Relaxed point defects in Nb18Te31Sb11 (P3m1)

Each is one defect in a periodic cell, named by the atoms that it adds and removes. Nearby atoms may have rearranged, and its site needn't be the most stable one. Unless it was free, the lattice is the bulk crystal's, which may come from another functional.

One interstitial H atom (HNb18Sb11Te31), relaxed in r2SCAN+rVV10 with the lattice free:
61
Lattice="0.0035 -0.002 -8.5431 -13.9576 -0.0003 0.0057 -6.9785 12.0878 0.0057" pbc="T T T"
Sb -6.977 4.028 -8.53
Te -13.961 8.06 -8.477
H -1.037 0.598 -7.831
Te -13.899 2.745 -7.605
Nb -16.353 6.678 -7.628
Nb -11.563 6.676 -7.635
Te -9.327 10.664 -7.605
Te -18.629 10.755 -7.599
Nb -13.96 10.823 -7.628
Te -8.721 1.009 -7.104
Te -5.213 0.998 -7.118
Te -10.46 4.03 -7.104
Te -3.471 4.016 -7.118
Te -8.721 7.044 -7.104
Te -5.234 7.048 -7.104
Nb -2.234 1.289 -6.691
Nb -11.578 1.379 -6.569
Sb -13.958 5.416 -6.617
Nb -6.984 9.337 -6.569
Sb -16.267 9.391 -6.617
Sb -11.67 9.379 -6.617
Te -6.979 4.029 -5.623
Te -20.894 12.063 -5.635
Nb -9.374 2.647 -4.791
Nb -4.612 2.662 -4.77
Nb -6.98 6.795 -4.791
Te -16.245 6.748 -4.744
Te -11.68 6.743 -4.748
Te -13.966 10.694 -4.744
Te -15.695 3.022 -4.272
Te -10.464 12.081 -4.272
Te -10.461 0.003 -4.245
Te -12.207 3.031 -4.249
Te -8.729 9.056 -4.249
Te -5.233 9.058 -4.245
Sb -6.977 1.371 -3.778
Sb -9.291 5.364 -3.78
Sb -4.676 5.357 -3.778
Nb -13.961 5.3 -3.727
Nb -16.356 9.443 -3.719
Nb -11.571 9.44 -3.727
Sb -13.962 8.061 -2.851
Te -0.005 0.003 -2.663
Te -9.25 2.721 -1.904
Te -4.718 2.724 -1.917
Nb -13.961 2.778 -1.935
Te -6.982 6.65 -1.904
Nb -18.542 10.705 -1.926
Nb -9.386 10.701 -1.935
Te -15.707 5.045 -1.416
Te -12.21 5.048 -1.414
Te -10.477 8.05 -1.414
Te -17.45 8.056 -1.405
Te -15.702 11.084 -1.405
Te -12.223 11.08 -1.416
Sb -2.341 1.351 -0.994
Sb -11.643 1.342 -0.92
Nb -6.979 1.272 -0.879
Nb -9.37 5.409 -0.883
Nb -4.592 5.408 -0.879
Sb -6.984 9.412 -0.92
